Relaxed structures: R-3m PtCoO2(0001) on R-3m Ti5Al2C3(0001)

9 cells of PtCoO2(0001) on 7 of Ti5Al2C3(0001), with [11-20] along [41-50]; the film is strained by −4.1% and −4.1% in the plane and +1.9% along its normal. The learned potential PET-MAD placed the film on the substrate, for up to three pairs of terminations. DFT then relaxed up to 6 Å on each side of the interface, with the rest of the substrate held and the rest of the film rigid, and the same atoms of each slab alone.

The interface (14 Al, 21 C, 18 Co, 36 O, 18 Pt and 35 Ti atoms), relaxed in r2SCAN+rVV10:
142
Lattice="-1.5305 7.9526 0 -6.1219 -5.3017 0 0 0 40.32" pbc="T T F"
Al -6.116 -1.769 7.019
Al -3.055 -1.769 7.019
Al -4.586 0.882 7.019
Al -1.525 0.882 7.019
Al -6.116 3.533 7.019
Al -3.055 3.533 7.019
Al -1.525 6.183 7.019
Ti -4.59 -2.651 9.249
Ti -6.121 0 9.249
Ti -3.06 0 9.249
Ti -7.651 2.65 9.249
Ti -4.59 2.65 9.249
Ti -1.53 2.65 9.249
Ti -3.06 5.301 9.249
C -6.121 -3.535 10.41
C -4.59 -0.884 10.41
C -1.529 -0.884 10.41
C -6.121 1.766 10.41
C -3.06 1.766 10.41
C -4.59 4.417 10.41
C -1.529 4.417 10.41
Ti -6.121 -1.768 11.553
Ti -3.06 -1.768 11.553
Ti -4.591 0.883 11.553
Ti -1.53 0.883 11.553
Ti -6.121 3.534 11.553
Ti -3.06 3.534 11.553
Ti -1.53 6.185 11.553
Al -4.591 -2.651 13.802
Al -6.122 0 13.802
Al -3.061 0 13.802
Al 0 0 13.802
Al -4.591 2.651 13.802
Al -1.53 2.651 13.802
Al -3.061 5.302 13.802
Ti -6.122 -1.767 16.085
Ti -3.061 -1.767 16.085
Ti -4.591 0.884 16.085
Ti -1.53 0.884 16.085
Ti -6.122 3.535 16.085
Ti -3.061 3.535 16.085
Ti -1.53 6.185 16.085
C -6.12 -3.54 17.164
C -4.587 -0.89 17.165
C -1.528 -0.888 17.171
C -6.119 1.767 17.167
C -3.059 1.761 17.168
C -4.586 4.414 17.169
C -1.526 4.415 17.165
Ti -6.117 -5.297 18.457
Ti -4.587 -2.661 18.46
Ti -6.117 -0.001 18.463
Ti -3.07 -0.007 18.458
Ti -4.59 2.645 18.453
Ti -1.535 2.647 18.462
Ti -3.051 5.288 18.457
C -6.123 -1.772 19.705
C -4.619 0.864 19.75
C -3.034 3.515 19.747
C -6.124 3.56 19.749
C -1.523 6.187 19.748
C -3.055 -1.781 19.753
C -1.542 0.878 19.75
Ti -1.528 -0.892 20.813
Ti -6.161 -3.513 20.858
Ti -4.597 -0.946 20.866
Ti -3.113 1.744 20.861
Ti -6.112 1.813 20.863
Ti -4.549 4.379 20.858
Ti -1.478 4.426 20.864
Pt -6.128 -1.775 23.043
Pt -4.603 2.641 23.012
Pt -5.606 -4.502 23.075
Pt -3.642 -2.623 23.079
Pt -4.025 0.046 23.079
Pt -6.649 0.797 23.081
Pt -1.977 1.786 23.074
Pt -2.642 4.439 23.069
Pt -1.541 -0.892 23.18
O -4.602 2.635 25.349
O -5.625 -4.437 25.375
O -3.583 -2.661 25.376
O -6.131 -1.781 25.363
O -1.541 -0.899 25.421
O -4.088 -0.018 25.374
O -6.645 0.865 25.376
O -2.045 1.751 25.375
O -2.562 4.408 25.373
Co -5.113 -2.962 26.366
Co -3.074 -1.195 26.385
Co -5.62 -0.311 26.366
Co -1.029 0.577 26.385
Co -3.581 1.46 26.363
Co -6.13 2.339 26.365
Co -1.541 3.228 26.364
Co -4.094 4.107 26.363
Co -2.049 5.874 26.384
O -4.608 -1.491 27.402
O -2.565 0.285 27.407
O -5.109 1.162 27.398
O -0.52 2.056 27.402
O -3.071 2.933 27.397
O -5.623 3.813 27.398
O -1.024 4.695 27.401
O -3.583 5.575 27.407
O -1.533 7.35 27.407
Pt -4.6 -1.485 29.405
Pt -2.559 0.282 29.405
Pt -5.11 1.166 29.405
Pt -0.518 2.05 29.405
Pt -3.069 2.933 29.405
Pt -5.62 3.817 29.405
Pt -1.029 4.7 29.405
Pt -3.579 5.584 29.405
Pt -1.539 7.351 29.405
O -4.597 -1.484 31.376
O -2.557 0.283 31.376
O -5.108 1.167 31.376
O -0.516 2.05 31.376
O -3.067 2.934 31.376
O -5.618 3.818 31.376
O -1.026 4.701 31.376
O -3.577 5.585 31.376
O -1.536 7.352 31.376
Co -5.618 -4.43 32.436
Co -3.577 -2.663 32.436
Co -6.128 -1.779 32.436
Co -1.537 -0.895 32.436
Co -4.087 -0.012 32.436
Co -6.638 0.872 32.436
Co -2.047 1.755 32.436
Co -4.597 2.639 32.436
Co -2.557 4.406 32.436
O -5.109 -2.957 33.363
O -3.068 -1.19 33.363
O -5.619 -0.306 33.363
O -1.027 0.578 33.363
O -3.578 1.461 33.363
O -6.129 2.345 33.363
O -1.538 3.228 33.363
O -4.088 4.112 33.363
O -2.048 5.879 33.363

The strained slab of R-3m PtCoO2(0001) alone (18 Co, 36 O and 18 Pt atoms), relaxed in r2SCAN+rVV10:
72
Lattice="-1.5305 7.9526 0 -6.1219 -5.3017 0 0 0 24" pbc="T T F"
Pt -5.63 -4.455 6.966
Pt -3.59 -2.688 6.966
Pt -6.141 -1.804 6.966
Pt -1.549 -0.92 6.966
Pt -4.1 -0.037 6.966
Pt -6.651 0.847 6.966
Pt -2.059 1.731 6.966
Pt -4.61 2.614 6.966
Pt -2.569 4.381 6.966
O -5.625 -4.439 9.089
O -3.585 -2.672 9.089
O -6.136 -1.788 9.089
O -1.544 -0.905 9.089
O -4.095 -0.021 9.089
O -6.646 0.862 9.089
O -2.054 1.746 9.089
O -4.605 2.63 9.089
O -2.564 4.397 9.089
Co -5.115 -2.967 10.096
Co -3.075 -1.199 10.096
Co -5.625 -0.316 10.096
Co -1.034 0.568 10.096
Co -3.585 1.451 10.096
Co -6.135 2.335 10.096
Co -1.544 3.219 10.096
Co -4.095 4.102 10.096
Co -2.054 5.869 10.096
O -4.605 -1.495 11.125
O -2.565 0.272 11.125
O -5.115 1.156 11.125
O -0.524 2.04 11.125
O -3.075 2.923 11.125
O -5.626 3.807 11.125
O -1.034 4.691 11.125
O -3.585 5.574 11.125
O -1.544 7.341 11.125
Pt -4.604 -1.495 13.14
Pt -2.564 0.272 13.14
Pt -5.115 1.155 13.14
Pt -0.523 2.039 13.14
Pt -3.074 2.923 13.14
Pt -5.625 3.806 13.14
Pt -1.033 4.69 13.14
Pt -3.584 5.574 13.14
Pt -1.543 7.341 13.14
O -4.602 -1.494 15.111
O -2.561 0.273 15.111
O -5.112 1.156 15.111
O -0.521 2.04 15.111
O -3.072 2.924 15.111
O -5.622 3.807 15.111
O -1.031 4.691 15.111
O -3.582 5.574 15.111
O -1.541 7.342 15.111
Co -5.623 -4.44 16.171
Co -3.582 -2.673 16.171
Co -6.133 -1.789 16.171
Co -1.541 -0.906 16.171
Co -4.092 -0.022 16.171
Co -6.643 0.861 16.171
Co -2.051 1.745 16.171
Co -4.602 2.629 16.171
Co -2.562 4.396 16.171
O -5.113 -2.967 17.098
O -3.073 -1.2 17.098
O -5.624 -0.317 17.098
O -1.032 0.567 17.098
O -3.583 1.451 17.098
O -6.134 2.334 17.098
O -1.542 3.218 17.098
O -4.093 4.102 17.098
O -2.053 5.869 17.098

The interface (14 Al, 21 C, 18 Co, 36 O, 18 Pt and 35 Ti atoms), relaxed in r2SCAN+rVV10:
142
Lattice="-1.5305 7.9526 0 -6.1219 -5.3017 0 0 0 40.32" pbc="T T F"
Al -6.116 -1.769 7.233
Al -3.055 -1.769 7.233
Al -4.586 0.882 7.233
Al -1.525 0.882 7.233
Al -6.116 3.533 7.233
Al -3.055 3.533 7.233
Al -1.525 6.183 7.233
Ti -4.59 -2.651 9.463
Ti -6.121 0 9.463
Ti -3.06 0 9.463
Ti -7.651 2.65 9.463
Ti -4.59 2.65 9.463
Ti -1.53 2.65 9.463
Ti -3.06 5.301 9.463
C -6.121 -3.535 10.624
C -4.59 -0.884 10.624
C -1.529 -0.884 10.624
C -6.121 1.766 10.624
C -3.06 1.766 10.624
C -4.59 4.417 10.624
C -1.529 4.417 10.624
Ti -6.121 -1.768 11.767
Ti -3.06 -1.768 11.767
Ti -4.591 0.883 11.767
Ti -1.53 0.883 11.767
Ti -6.121 3.534 11.767
Ti -3.06 3.534 11.767
Ti -1.53 6.185 11.767
Al -4.591 -2.651 14.016
Al -6.122 0 14.016
Al -3.061 0 14.016
Al 0 0 14.016
Al -4.591 2.651 14.016
Al -1.53 2.651 14.016
Al -3.061 5.302 14.016
Ti -6.122 -1.767 16.299
Ti -3.061 -1.767 16.299
Ti -4.591 0.884 16.299
Ti -1.53 0.884 16.299
Ti -6.122 3.535 16.299
Ti -3.061 3.535 16.299
Ti -1.53 6.185 16.299
C -6.123 -3.539 17.377
C -4.592 -0.886 17.371
C -1.529 -0.887 17.371
C -6.122 1.764 17.38
C -3.06 1.762 17.378
C -4.592 4.414 17.368
C -1.53 4.415 17.376
Ti -1.534 2.645 18.648
Ti -4.596 -2.653 18.665
Ti -6.121 -0.022 18.659
Ti -3.06 0 18.663
Ti -0.015 0.003 18.658
Ti -4.58 2.655 18.656
Ti -3.062 5.29 18.663
C -3.066 -1.772 19.896
C -6.094 -1.786 19.97
C -4.594 0.873 19.965
C -1.559 0.857 19.972
C -6.119 3.537 19.963
C -3.067 3.559 19.97
C -1.539 6.178 19.968
Ti -6.124 1.763 20.929
Ti -6.185 -3.537 21.043
Ti -4.544 -0.884 21.044
Ti -1.552 -0.939 21.031
Ti -1.508 4.345 21.045
Ti -4.619 4.443 21.041
Ti -3.035 1.803 21.05
O -1.535 2.605 22.401
O -3.081 -1.834 22.575
O -5.097 -3.585 22.745
O -5.639 -0.916 22.742
O -0.998 -0.068 22.745
O -3.582 0.784 22.725
O -4.12 3.434 22.719
O -2.082 5.253 22.746
O -6.138 1.696 22.842
Co -4.607 -2.12 23.835
Co -2.558 -0.365 23.832
Co -0.533 1.422 23.835
Co -3.061 2.286 23.832
Co -1.046 4.046 23.834
Co -3.596 4.935 23.83
Co -5.113 0.522 23.864
Co -5.629 3.174 23.861
Co -1.547 6.705 23.867
O -6.138 -2.42 24.833
O -4.087 -0.662 24.84
O -2.056 1.112 24.83
O -2.569 3.761 24.829
O -5.115 4.655 24.838
O -3.088 6.409 24.841
O -6.649 0.214 24.86
O -4.593 2 24.857
O -7.165 2.887 24.859
Pt -6.138 -2.424 26.861
Pt -4.095 -0.659 26.864
Pt -6.646 0.226 26.869
Pt -2.058 1.111 26.861
Pt -4.605 1.995 26.867
Pt -7.159 2.878 26.868
Pt -2.566 3.763 26.86
Pt -5.117 4.646 26.864
Pt -3.078 6.412 26.864
O -6.138 -2.423 28.86
O -4.097 -0.656 28.86
O -6.648 0.228 28.86
O -2.057 1.111 28.86
O -4.607 1.995 28.86
O -7.158 2.879 28.86
O -2.567 3.762 28.86
O -5.118 4.646 28.86
O -3.077 6.413 28.86
Co -5.119 -3.602 29.889
Co -3.079 -1.835 29.889
Co -5.63 -0.951 29.889
Co -1.038 -0.068 29.889
Co -3.589 0.816 29.889
Co -6.14 1.699 29.889
Co -1.548 2.583 29.889
Co -4.099 3.467 29.889
Co -2.058 5.234 29.889
O -4.609 -2.129 30.868
O -2.568 -0.361 30.868
O -5.119 0.522 30.868
O -0.527 1.406 30.868
O -3.078 2.289 30.868
O -5.629 3.173 30.868
O -1.038 4.057 30.868
O -3.588 4.94 30.868
O -1.548 6.708 30.868
Pt -4.608 -2.097 33.099
Pt -2.568 -0.33 33.099
Pt -5.118 0.554 33.099
Pt -0.527 1.438 33.099
Pt -3.078 2.321 33.099
Pt -5.628 3.205 33.099
Pt -1.037 4.088 33.099
Pt -3.588 4.972 33.099
Pt -1.547 6.739 33.099

The strained slab of R-3m PtCoO2(0001) alone (18 Co, 36 O and 18 Pt atoms), relaxed in r2SCAN+rVV10:
72
Lattice="-1.5305 7.9526 0 -6.1219 -5.3017 0 0 0 24" pbc="T T F"
O -5.125 -3.619 6.872
O -3.085 -1.852 6.872
O -5.636 -0.968 6.872
O -1.044 -0.085 6.872
O -3.595 0.799 6.872
O -6.146 1.683 6.872
O -1.554 2.566 6.872
O -4.105 3.45 6.872
O -2.065 5.217 6.872
Co -4.615 -2.146 7.805
Co -2.575 -0.379 7.805
Co -5.125 0.504 7.805
Co -0.534 1.388 7.805
Co -3.085 2.272 7.805
Co -5.636 3.155 7.805
Co -1.044 4.039 7.805
Co -3.595 4.923 7.805
Co -1.554 6.69 7.805
O -6.145 -2.44 8.868
O -4.105 -0.673 8.868
O -6.656 0.211 8.868
O -2.064 1.094 8.868
O -4.615 1.978 8.868
O -7.166 2.862 8.868
O -2.574 3.745 8.868
O -5.125 4.629 8.868
O -3.085 6.396 8.868
Pt -6.146 -2.442 10.853
Pt -4.106 -0.675 10.853
Pt -6.656 0.209 10.853
Pt -2.065 1.093 10.853
Pt -4.616 1.976 10.853
Pt -7.166 2.86 10.853
Pt -2.575 3.743 10.853
Pt -5.126 4.627 10.853
Pt -3.085 6.394 10.853
O -6.147 -2.443 12.863
O -4.106 -0.676 12.863
O -6.657 0.208 12.863
O -2.066 1.091 12.863
O -4.616 1.975 12.863
O -7.167 2.859 12.863
O -2.576 3.742 12.863
O -5.127 4.626 12.863
O -3.086 6.393 12.863
Co -5.128 -3.622 13.892
Co -3.088 -1.855 13.892
Co -5.639 -0.971 13.892
Co -1.047 -0.088 13.892
Co -3.598 0.796 13.892
Co -6.149 1.68 13.892
Co -1.557 2.563 13.892
Co -4.108 3.447 13.892
Co -2.067 5.214 13.892
O -4.618 -2.149 14.87
O -2.577 -0.381 14.87
O -5.128 0.502 14.87
O -0.536 1.386 14.87
O -3.087 2.27 14.87
O -5.638 3.153 14.87
O -1.047 4.037 14.87
O -3.597 4.92 14.87
O -1.557 6.688 14.87
Pt -4.617 -2.117 17.102
Pt -2.577 -0.35 17.102
Pt -5.127 0.534 17.102
Pt -0.536 1.418 17.102
Pt -3.087 2.301 17.102
Pt -5.638 3.185 17.102
Pt -1.046 4.069 17.102
Pt -3.597 4.952 17.102
Pt -1.556 6.719 17.102

The interface (14 Al, 21 C, 18 Co, 36 O, 18 Pt and 35 Ti atoms), relaxed in r2SCAN+rVV10:
142
Lattice="-1.5305 7.9526 0 -6.1219 -5.3017 0 0 0 40.32" pbc="T T F"
Ti -6.123 -3.533 7.152
Ti -4.593 -0.883 7.152
Ti -1.532 -0.883 7.152
Ti -6.123 1.768 7.152
Ti -3.062 1.768 7.152
Ti -4.593 4.419 7.152
Ti -1.532 4.419 7.152
C -4.591 -2.651 8.197
C -6.122 0 8.197
C -3.061 0 8.197
C 0 0 8.197
C -4.591 2.651 8.197
C -1.531 2.651 8.197
C -3.061 5.302 8.197
Ti -6.124 -1.766 9.515
Ti -3.063 -1.766 9.515
Ti -4.593 0.885 9.515
Ti -1.532 0.885 9.515
Ti -6.124 3.536 9.515
Ti -3.063 3.536 9.515
Ti -1.532 6.187 9.515
C -6.121 -3.534 10.795
C -4.59 -0.883 10.795
C -1.529 -0.883 10.795
C -6.121 1.767 10.795
C -3.06 1.767 10.795
C -4.59 4.418 10.795
C -1.529 4.418 10.795
Ti -4.591 -2.651 11.87
Ti -6.122 0 11.87
Ti -3.061 0 11.87
Ti 0 0 11.87
Ti -4.591 2.651 11.87
Ti -1.53 2.651 11.87
Ti -3.061 5.302 11.87
Al -6.122 -1.767 14.154
Al -3.061 -1.767 14.154
Al -4.591 0.884 14.154
Al -1.53 0.884 14.154
Al -6.122 3.535 14.154
Al -3.061 3.535 14.154
Al -1.53 6.185 14.154
Ti -4.614 -2.663 16.414
Ti -6.138 0.02 16.413
Ti -3.053 0 16.415
Ti -4.613 2.643 16.42
Ti -1.528 2.647 16.42
Ti -3.074 5.318 16.423
Ti -0.012 0.001 16.455
C -4.603 -0.882 17.517
C -3.054 1.762 17.54
C -4.619 4.407 17.541
C -1.545 4.437 17.541
C -6.129 -3.537 17.601
C -1.539 -0.877 17.602
C -6.139 1.769 17.599
Ti -3.111 -1.788 18.672
Ti -6.128 -1.721 18.669
Ti -4.559 0.861 18.669
Ti -6.112 3.534 18.75
Ti -3.071 3.531 18.659
Ti -1.543 6.168 18.749
Ti -1.546 0.899 18.752
Al -5.011 -2.583 21.039
Al -2.933 -0.388 21.032
Al -5.853 0.305 21.022
Al -3.85 2.208 20.98
Al -1.534 3.52 20.975
Al -3.828 4.874 20.982
Al -1.543 7.939 21.131
Pt -5.612 -3.86 23.047
Pt -3.54 -2.066 22.982
Pt -6.123 -1.228 22.977
Pt -1.536 -0.297 23.045
Pt -4.117 0.599 22.985
Pt -6.658 1.446 23.043
Pt -2.077 2.33 23.006
Pt -4.599 3.259 23.014
Pt -2.529 4.963 23.013
O -3.576 -2.076 25.24
O -6.133 -1.197 25.238
O -4.091 0.577 25.24
O -5.625 -3.849 25.261
O -1.535 -0.312 25.263
O -6.642 1.46 25.261
O -2.048 2.332 25.263
O -4.608 3.228 25.264
O -2.553 4.996 25.265
Co -5.11 -2.371 26.247
Co -3.071 -0.604 26.249
Co -5.62 0.278 26.248
Co -1.032 1.161 26.262
Co -3.581 2.048 26.254
Co -6.13 2.933 26.262
Co -1.539 3.811 26.254
Co -4.088 4.698 26.254
Co -2.047 6.461 26.263
O -4.6 -0.898 27.275
O -2.565 0.867 27.282
O -5.111 1.749 27.281
O -0.515 2.637 27.281
O -3.069 3.52 27.282
O -5.62 4.409 27.281
O -1.024 5.283 27.281
O -3.582 6.173 27.282
O -1.539 7.937 27.288
Pt -4.598 -0.895 29.288
Pt -2.557 0.872 29.288
Pt -5.108 1.756 29.288
Pt -0.517 2.639 29.288
Pt -3.068 3.523 29.288
Pt -5.618 4.406 29.288
Pt -1.027 5.29 29.288
Pt -3.578 6.174 29.288
Pt -1.537 7.941 29.288
O -4.596 -0.894 31.259
O -2.555 0.873 31.259
O -5.106 1.757 31.259
O -0.515 2.64 31.259
O -3.065 3.524 31.259
O -5.616 4.407 31.259
O -1.025 5.291 31.259
O -3.576 6.175 31.259
O -1.535 7.942 31.259
Co -5.616 -3.84 32.319
Co -3.576 -2.073 32.319
Co -6.127 -1.189 32.319
Co -1.535 -0.306 32.319
Co -4.086 0.578 32.319
Co -6.637 1.462 32.319
Co -2.045 2.345 32.319
Co -4.596 3.229 32.319
Co -2.555 4.996 32.319
O -5.107 -2.367 33.246
O -3.067 -0.6 33.246
O -5.617 0.284 33.246
O -1.026 1.167 33.246
O -3.577 2.051 33.246
O -6.128 2.934 33.246
O -1.536 3.818 33.246
O -4.087 4.702 33.246
O -2.046 6.469 33.246
